Relaxed surfaces of HgBe4Te5 (I-4m2)

Miller indices refer to the conventional cell with roughly a = 4.1 Å, c = 29.4 Å. A slab's termination, or an adsorbate's site, needn't be the most stable one. Unless it was free, the lattice is the bulk crystal's, which may come from another functional.

A (1 1 10) slab (20 Be, 5 Hg and 25 Te atoms), relaxed in r2SCAN+rVV10:
50
Lattice="5.7636 0 0 0 20.658 0 0 0 23.0977" pbc="T T F"
Te 1.719 0.191 6.727
Te 1.164 5.111 7.264
Te 1.5 16.88 7.362
Te 1.393 8.965 7.462
Te 1.427 12.916 7.5
Hg 2.458 2.708 7.568
Be 2.69 18.916 7.778
Be 2.495 6.941 8.013
Be 2.556 10.929 8.109
Be 2.61 14.897 8.051
Hg 0.282 0.648 9.094
Te 4.547 18.922 9.232
Be 0.049 4.919 9.442
Be 0.136 16.89 9.414
Te 4.419 2.912 9.54
Te 4.342 6.903 9.531
Be 0.038 8.9 9.513
Te 4.4 10.911 9.605
Be 0.097 12.902 9.569
Te 4.444 14.905 9.562
Be 2.993 2.85 11.533
Te 1.505 4.86 11.477
Be 2.91 6.88 11.527
Te 1.453 8.877 11.549
Te 1.531 16.861 11.463
Hg 3.026 19.206 11.549
Te 1.531 0.892 11.634
Be 2.91 10.873 11.571
Te 1.505 12.893 11.62
Be 2.993 14.903 11.565
Te 4.444 2.848 13.536
Be 0.097 4.851 13.529
Te 4.4 6.842 13.492
Be 0.038 8.853 13.585
Te 4.342 10.85 13.567
Te 4.419 14.841 13.558
Be 0.136 0.863 13.683
Be 0.049 12.834 13.655
Te 4.547 19.489 13.866
Hg 0.282 17.105 14.004
Be 2.61 2.856 15.047
Be 2.556 6.824 14.988
Be 2.495 10.812 15.085
Be 2.69 19.495 15.319
Hg 2.458 15.045 15.529
Te 1.427 4.837 15.598
Te 1.393 8.788 15.636
Te 1.5 0.873 15.736
Te 1.164 12.643 15.833
Te 1.719 17.563 16.371

A (100) slab (24 Be, 6 Hg and 30 Te atoms), relaxed in r2SCAN+rVV10:
60
Lattice="4.0755 0 0 0 29.6065 0 0 0 24.4487" pbc="T T F"
Te 0 27.631 6.756
Te 0 16.927 6.866
Te 0 9.997 6.952
Te 0 4.524 7.133
Te 0 22.378 7.106
Hg 2.038 15.219 7.51
Be 2.038 8.941 7.624
Be 2.038 26.676 7.611
Be 2.038 21.275 7.701
Be 2.038 3.435 7.767
Be 0 11.459 8.921
Te 2.038 12.841 8.852
Hg 0 29.36 8.941
Be 0 18.033 9.018
Be 0 5.831 9.208
Te 2.038 19.432 9.192
Be 0 23.613 9.222
Te 2.038 1.659 9.333
Te 2.038 7.223 9.256
Te 2.038 25.007 9.324
Hg 2.038 14.672 11.028
Te 0 16.598 11.013
Te 0 10.169 11.068
Be 2.038 8.759 11.176
Be 2.038 20.785 11.246
Te 0 22.194 11.246
Te 0 4.478 11.272
Te 0 27.723 11.276
Be 2.038 3.067 11.365
Be 2.038 26.374 11.375
Be 0 11.571 13.073
Be 0 17.87 13.084
Be 0 5.982 13.203
Te 2.038 7.39 13.203
Te 2.038 12.919 13.172
Te 2.038 19.282 13.177
Be 0 23.562 13.273
Te 2.038 1.795 13.435
Te 2.038 24.972 13.381
Hg 0 29.476 13.42
Te 0 10.204 15.125
Te 0 16.462 15.116
Be 2.038 8.809 15.227
Be 2.038 20.635 15.241
Te 0 22.026 15.193
Te 0 4.629 15.257
Be 2.038 3.23 15.431
Hg 2.038 14.557 15.508
Be 2.038 26.262 15.528
Te 0 27.644 15.596
Be 0 6.472 16.747
Be 0 18.238 16.682
Be 0 11.873 16.838
Be 0 23.744 16.825
Hg 0 0.416 16.938
Te 2.038 7.575 17.343
Te 2.038 19.327 17.315
Te 2.038 24.8 17.497
Te 2.038 2.124 17.583
Te 2.038 12.828 17.693

A (116) slab (20 Be, 5 Hg and 25 Te atoms), relaxed in r2SCAN+rVV10 with the first 22 atoms held:
50
Lattice="5.7636 0 0 0 17.1429 0 0 0 28.3363" pbc="T T F"
Be 2.882 7.586 11.561
Te 4.323 16.599 11.818
Te 1.441 5.665 12.107
Hg 0 14.236 12.107
Te 4.323 11.874 12.396
Be 2.882 3.743 12.653
Be 0 9.985 12.962
Te 1.441 1.821 13.199
Te 4.323 8.056 13.503
Be 2.882 17.034 13.741
Be 0 6.133 14.049
Te 1.441 15.145 14.307
Te 4.323 4.211 14.595
Hg 2.882 12.783 14.595
Te 1.441 10.421 14.884
Be 0 2.29 15.142
Be 2.882 8.532 15.45
Te 4.323 0.367 15.688
Te 1.441 6.602 15.992
Be 0 15.581 16.229
Be 2.882 4.68 16.537
Te 4.323 13.692 16.795
Te 4.207 14.583 7.181
Hg 5.614 16.642 7.991
Te 4.249 10.869 8.474
Be 5.343 12.974 8.522
Te 1.408 1.253 9.157
Hg 2.786 15.944 9.537
Te 4.216 7.053 9.552
Be 5.374 9.112 9.609
Te 1.491 13.42 9.874
Be 2.889 11.454 10.438
Te 4.232 3.231 10.678
Be 5.352 5.3 10.663
Te 1.464 9.53 11.037
Be 0.004 1.42 11.242
Te 1.449 2.775 17.046
Be 5.313 6.946 17.444
Hg 0.235 10.742 17.387
Be 2.894 0.895 17.639
Te 3.983 8.899 17.623
Te 1.411 16.135 18.127
Be 5.364 3.147 18.495
Te 4.206 5.19 18.557
Be 2.755 14.15 18.642
Be 5.428 13.345 19.032
Te 1.596 12.093 19.37
Be 5.273 16.514 19.526
Te 4.191 1.451 19.647
Te 4.23 14.659 20.559

A (101) slab (12 Be, 3 Hg and 15 Te atoms), relaxed in r2SCAN+rVV10 with the first 10 atoms held:
30
Lattice="4.0755 0 0 -2.0377 14.9429 0 0 0 25.7404" pbc="T T F"
Hg 2.038 14.387 11.167
Te 2.038 1.321 11.426
Be 0 5.406 11.988
Te 2.038 6.777 12.177
Be 0 10.9 12.744
Te 2.038 12.233 12.928
Be 2.038 2.376 13.628
Te 0 3.756 13.818
Be 2.038 7.87 14.384
Te 0 9.242 14.573
Te 2.038 2.025 7.322
Hg 0 0.31 7.878
Te 2.038 7.412 8.051
Te 2.038 12.571 8.411
Be 0 6.256 8.526
Be 0 11.66 9.204
Be 2.038 2.925 9.564
Te 0 4.279 9.827
Be 2.038 8.375 10.311
Te 0 9.752 10.564
Te 2.038 0.656 15.341
Hg 2.038 13.634 15.597
Be 0 4.809 16.054
Te 2.038 6.172 16.133
Be 0 10.354 16.874
Be 2.038 2.213 17.124
Te 2.038 11.626 17.378
Te 0 3.213 17.897
Be 2.038 7.711 17.945
Te 0 8.652 18.708
